Relaxed structures: P4mm BaTiO3(110) on Cmc21 Bi2GeO5(110)

2 cells of BaTiO3(110) on 1 of Bi2GeO5(110), with [1-10] along [001]; the film is strained by +2.8% and −4.8% in the plane and +0.8% along its normal. The learned potential PET-MAD placed the film on the substrate, for up to three pairs of terminations. DFT then relaxed up to 6 Å on each side of the interface, with the rest of the substrate held and the rest of the film rigid, and the same atoms of each slab alone.

The interface (14 Ba, 16 Bi, 8 Ge, 82 O and 14 Ti atoms), relaxed in r2SCAN+rVV10:
134
Lattice="5.356 0 0 0 8.3015 0 0 0 56" pbc="T T F"
Bi 4.975 4.072 7.602
O 3.476 5.552 7.976
O 3.787 2.497 8.185
O 0.701 3.326 9.213
Ge 2.99 6.582 9.289
O 3.189 8.277 9.283
Bi 5.094 1.25 9.406
O 1.252 6.256 9.595
Bi 2.475 3.513 10.678
O 3.907 5.916 10.688
Ge 0.277 6.038 11.086
O 4.147 1.88 11.204
O 1.452 1.786 11.402
O 0.794 4.546 11.779
O 0.457 7.396 12.137
Bi 2.665 0.076 12.27
Bi 5.35 2.529 12.948
O 3.13 3.69 12.982
O 4.139 0.833 13.84
O 1.461 0.799 13.939
O 3.13 6.559 13.986
Ge 2.844 4.867 14.219
Bi 0.017 7.514 14.627
O 1.132 4.69 14.724
Bi 2.695 1.542 15.749
O 3.81 4.366 15.652
Ge 0.166 4.189 16.158
O 0.452 2.497 16.391
O 4.139 8.257 16.438
O 1.461 8.222 16.536
O 0.452 5.366 17.395
Bi 2.695 6.513 17.489
Bi 0.017 0.732 18.064
O 3.13 1.878 18.158
O 4.139 7.324 19.016
O 1.461 7.289 19.115
O 3.13 4.748 19.162
Ge 2.844 3.056 19.395
Bi 0.017 5.703 19.803
O 1.132 2.879 19.9
O 3.81 2.554 20.828
Bi 2.695 8.032 20.925
Ge 0.166 2.378 21.333
O 0.452 0.685 21.567
O 4.139 6.446 21.614
O 1.461 6.411 21.712
O 0.44 3.528 22.602
Bi 2.661 4.77 22.745
O 3.181 0.03 23.243
Bi 0.016 7.226 23.233
O 4.166 5.551 24.178
O 3.17 2.832 24.364
O 1.477 5.513 24.429
Ge 2.947 1.122 24.532
Bi 5.325 4.004 24.987
O 1.288 0.843 25.137
O 3.978 0.55 25.897
Ge 0.27 0.593 26.58
Bi 2.578 6.308 26.609
O 4.001 4.57 26.772
Bi 2.584 2.924 27.056
O 1.39 4.656 27.27
O 0.542 7.385 27.379
O 0.407 1.938 27.688
O 3.167 6.758 28.793
O 3.311 2.679 29.023
Ba 4.963 4.676 29.23
Ba 4.817 0.428 29.842
O 2.099 0.633 30.37
O 2.153 4.712 30.354
Ti 2.297 6.506 30.393
Ti 2.224 2.44 30.512
O 0.586 2.695 31.421
O 0.736 6.779 31.482
O 3.51 6.763 31.688
O 3.363 2.549 31.866
O 4.916 0.608 33.023
Ti 4.931 2.414 33.036
Ti 4.948 6.534 33.013
Ba 2.229 0.378 33.09
Ba 2.223 4.587 33.087
O 4.895 4.746 33.078
O 0.915 2.592 34.396
O 0.891 6.739 34.422
O 3.592 2.595 34.519
O 3.564 6.745 34.471
Ba 4.923 0.417 35.874
O 2.22 0.585 35.878
Ti 2.272 2.415 35.871
Ba 4.923 4.568 35.874
O 2.22 4.736 35.878
Ti 2.272 6.566 35.871
O 0.881 2.594 37.301
O 3.56 2.595 37.293
O 0.881 6.744 37.301
O 3.56 6.745 37.293
Ba 2.245 0.417 38.706
O 4.899 0.585 38.711
Ti 4.95 2.415 38.703
Ba 2.245 4.568 38.706
O 4.899 4.736 38.711
Ti 4.95 6.566 38.703
O 0.882 2.595 40.126
O 3.559 2.594 40.134
O 0.882 6.745 40.126
O 3.559 6.744 40.134
Ba 4.923 0.417 41.539
O 2.22 0.585 41.544
Ti 2.272 2.415 41.536
Ba 4.923 4.568 41.539
O 2.22 4.736 41.544
Ti 2.272 6.566 41.536
O 0.881 2.594 42.967
O 3.56 2.595 42.959
O 0.881 6.744 42.967
O 3.56 6.745 42.959
Ba 2.231 0.413 44.341
Ba 2.231 4.564 44.341
O 4.909 0.591 44.392
Ti 4.96 2.408 44.389
O 4.909 4.741 44.392
Ti 4.96 6.559 44.389
O 3.46 2.575 45.656
O 3.46 6.725 45.656
O 0.709 2.64 45.916
O 0.709 6.791 45.916
O 2.11 0.576 47.145
Ti 2.353 2.428 47.061
O 2.11 4.726 47.145
Ti 2.353 6.579 47.061
Ba 4.829 0.439 47.462
Ba 4.829 4.59 47.462
O 3.516 2.595 48.381
O 3.516 6.746 48.381

The strained slab of P4mm BaTiO3(110) alone (14 Ba, 42 O and 14 Ti atoms), relaxed in r2SCAN+rVV10:
70
Lattice="5.356 0 0 0 8.3015 0 0 0 33.6" pbc="T T F"
O 3.523 2.593 7.141
O 3.523 6.744 7.141
Ba 4.83 0.447 8.056
Ba 4.83 4.598 8.057
O 2.11 0.573 8.373
Ti 2.348 2.438 8.445
O 2.11 4.724 8.373
Ti 2.348 6.588 8.445
O 0.687 2.631 9.573
O 0.688 6.782 9.573
O 3.436 2.572 9.867
O 3.436 6.723 9.866
O 4.897 0.588 11.108
Ti 4.954 2.407 11.116
O 4.897 4.739 11.108
Ti 4.954 6.558 11.116
Ba 2.221 0.419 11.16
Ba 2.221 4.569 11.16
O 0.899 2.586 12.501
O 0.899 6.737 12.501
O 3.577 2.595 12.582
O 3.577 6.746 12.582
Ba 4.927 0.417 13.961
O 2.224 0.585 13.966
Ti 2.276 2.414 13.958
Ba 4.927 4.567 13.961
O 2.224 4.736 13.966
Ti 2.276 6.565 13.958
O 0.885 2.593 15.388
O 3.564 2.594 15.381
O 0.885 6.744 15.388
O 3.564 6.745 15.381
Ba 2.249 0.417 16.794
O 4.902 0.585 16.798
Ti 4.954 2.414 16.791
Ba 2.249 4.567 16.794
O 4.902 4.736 16.798
Ti 4.954 6.565 16.791
O 0.886 2.594 18.213
O 3.563 2.593 18.221
O 0.886 6.745 18.213
O 3.563 6.744 18.221
Ba 4.927 0.417 19.626
O 2.224 0.585 19.631
Ti 2.276 2.414 19.623
Ba 4.927 4.567 19.626
O 2.224 4.736 19.631
Ti 2.276 6.565 19.623
O 3.564 2.594 21.046
O 3.564 6.745 21.046
O 0.885 2.593 21.054
O 0.885 6.744 21.054
Ba 2.235 0.413 22.428
Ba 2.235 4.564 22.428
O 4.913 0.59 22.48
Ti 4.964 2.408 22.476
O 4.913 4.741 22.48
Ti 4.964 6.558 22.476
O 3.464 2.574 23.743
O 3.464 6.725 23.743
O 0.713 2.64 24.004
O 0.713 6.791 24.004
Ti 2.357 2.428 25.148
Ti 2.357 6.579 25.148
O 2.114 0.575 25.232
O 2.114 4.726 25.232
Ba 4.833 0.439 25.549
Ba 4.833 4.589 25.549
O 3.52 2.594 26.469
O 3.52 6.745 26.469
